Relaxed structures: NaSrCoH6

In NaSrCoH6, every Sr atom was replaced by Ca or Pb. Each began in the structure of NaSrCoH6, and the atoms and the lattice relaxed within its symmetry.

NaSrCoH6 (F-43m), relaxed in PBEsol (GPAW):
{"group": "F-43m", "cell": {"a": 7.188}, "sites": [["Co", "4c", 0.25, 0.25, 0.25], ["H", "24g", 0.0355, 0.25, 0.25], ["Na", "4a", 0, 0, 0], ["Sr", "4b", 0, 0, 0.5]]}

NaSrCoH6 (F-43m), relaxed in r2SCAN (VASP):
{"group": "F-43m", "cell": {"a": 7.229}, "sites": [["Co", "4c", 0.25, 0.25, 0.25], ["H", "24g", 0.0372, 0.25, 0.25], ["Na", "4a", 0, 0, 0], ["Sr", "4b", 0, 0, 0.5]]}

NaSrCoH6 (F-43m), relaxed in optB88-vdW (VASP):
{"group": "F-43m", "cell": {"a": 7.222}, "sites": [["Co", "4c", 0.25, 0.25, 0.25], ["H", "24g", 0.0347, 0.25, 0.25], ["Na", "4a", 0, 0, 0], ["Sr", "4b", 0, 0, 0.5]]}

NaSrCoH6 (F-43m), relaxed in SCAN (GPAW):
{"group": "F-43m", "cell": {"a": 7.218}, "sites": [["Co", "4c", 0.25, 0.25, 0.25], ["H", "24g", 0.0367, 0.25, 0.25], ["Na", "4a", 0, 0, 0], ["Sr", "4b", 0, 0, 0.5]]}

NaSrCoH6 (F-43m), relaxed in vdW-DF-C09 (SIESTA):
{"group": "F-43m", "cell": {"a": 7.183}, "sites": [["Co", "4c", 0.25, 0.25, 0.25], ["H", "24g", 0.0345, 0.25, 0.25], ["Na", "4a", 0, 0, 0], ["Sr", "4b", 0, 0, 0.5]]}

NaCaCoH6 (F-43m), relaxed in PBEsol (GPAW):
{"group": "F-43m", "cell": {"a": 6.91}, "sites": [["Ca", "4b", 0, 0, 0.5], ["Co", "4c", 0.25, 0.25, 0.25], ["H", "24g", 0.0275, 0.25, 0.25], ["Na", "4a", 0, 0, 0]]}

NaCaCoH6 (F-43m), relaxed in optB88-vdW (VASP):
{"group": "F-43m", "cell": {"a": 6.928}, "sites": [["Ca", "4b", 0, 0, 0.5], ["Co", "4c", 0.25, 0.25, 0.25], ["H", "24g", 0.0266, 0.25, 0.25], ["Na", "4a", 0, 0, 0]]}

NaCaCoH6 (F-43m), relaxed in SCAN (GPAW):
{"group": "F-43m", "cell": {"a": 6.935}, "sites": [["Ca", "4b", 0, 0, 0.5], ["Co", "4c", 0.25, 0.25, 0.25], ["H", "24g", 0.029, 0.25, 0.25], ["Na", "4a", 0, 0, 0]]}

NaCaCoH6 (F-43m), relaxed in vdW-DF-C09 (SIESTA):
{"group": "F-43m", "cell": {"a": 6.895}, "sites": [["Ca", "4b", 0, 0, 0.5], ["Co", "4c", 0.25, 0.25, 0.25], ["H", "24g", 0.0264, 0.25, 0.25], ["Na", "4a", 0, 0, 0]]}

NaPbCoH6 (F-43m), relaxed in PBEsol (GPAW):
{"group": "F-43m", "cell": {"a": 7.147}, "sites": [["Co", "4c", 0.25, 0.25, 0.25], ["H", "24g", 0.0336, 0.25, 0.25], ["Na", "4a", 0, 0, 0], ["Pb", "4b", 0, 0, 0.5]]}

NaPbCoH6 (F-43m), relaxed in optB88-vdW (VASP):
{"group": "F-43m", "cell": {"a": 7.221}, "sites": [["Co", "4c", 0.25, 0.25, 0.25], ["H", "24g", 0.0343, 0.25, 0.25], ["Na", "4a", 0, 0, 0], ["Pb", "4b", 0, 0, 0.5]]}

NaPbCoH6 (F-43m), relaxed in SCAN (GPAW):
{"group": "F-43m", "cell": {"a": 7.178}, "sites": [["Co", "4c", 0.25, 0.25, 0.25], ["H", "24g", 0.0353, 0.25, 0.25], ["Na", "4a", 0, 0, 0], ["Pb", "4b", 0, 0, 0.5]]}

NaPbCoH6 (F-43m), relaxed in vdW-DF-C09 (SIESTA):
{"group": "F-43m", "cell": {"a": 7.178}, "sites": [["Co", "4c", 0.25, 0.25, 0.25], ["H", "24g", 0.0338, 0.25, 0.25], ["Na", "4a", 0, 0, 0], ["Pb", "4b", 0, 0, 0.5]]}

NaCaCoH6 (F-43m), held on the lattice of NaSrCoH6, relaxed in HSE06 (VASP):
{"group": "F-43m", "cell": {"a": 7.236}, "sites": [["Ca", "4b", 0, 0, 0.5], ["Co", "4c", 0.25, 0.25, 0.25], ["H", "24g", 0.0364, 0.25, 0.25], ["Na", "4a", 0, 0, 0]]}

NaCaCoH6 (F-43m), held on the lattice of NaSrCoH6, relaxed in PBEsol (GPAW):
{"group": "F-43m", "cell": {"a": 7.188}, "sites": [["Ca", "4b", 0, 0, 0.5], ["Co", "4c", 0.25, 0.25, 0.25], ["H", "24g", 0.0349, 0.25, 0.25], ["Na", "4a", 0, 0, 0]]}

NaCaCoH6 (F-43m), held on the lattice of NaSrCoH6, relaxed in r2SCAN (VASP):
{"group": "F-43m", "cell": {"a": 7.229}, "sites": [["Ca", "4b", 0, 0, 0.5], ["Co", "4c", 0.25, 0.25, 0.25], ["H", "24g", 0.0366, 0.25, 0.25], ["Na", "4a", 0, 0, 0]]}

NaCaCoH6 (F-43m), held on the lattice of NaSrCoH6, relaxed in optB88-vdW (VASP):
{"group": "F-43m", "cell": {"a": 7.222}, "sites": [["Ca", "4b", 0, 0, 0.5], ["Co", "4c", 0.25, 0.25, 0.25], ["H", "24g", 0.0341, 0.25, 0.25], ["Na", "4a", 0, 0, 0]]}

NaCaCoH6 (F-43m), held on the lattice of NaSrCoH6, relaxed in SCAN (GPAW):
{"group": "F-43m", "cell": {"a": 7.218}, "sites": [["Ca", "4b", 0, 0, 0.5], ["Co", "4c", 0.25, 0.25, 0.25], ["H", "24g", 0.0362, 0.25, 0.25], ["Na", "4a", 0, 0, 0]]}

NaCaCoH6 (F-43m), held on the lattice of NaSrCoH6, relaxed in vdW-DF-C09 (SIESTA):
{"group": "F-43m", "cell": {"a": 7.183}, "sites": [["Ca", "4b", 0, 0, 0.5], ["Co", "4c", 0.25, 0.25, 0.25], ["H", "24g", 0.0339, 0.25, 0.25], ["Na", "4a", 0, 0, 0]]}
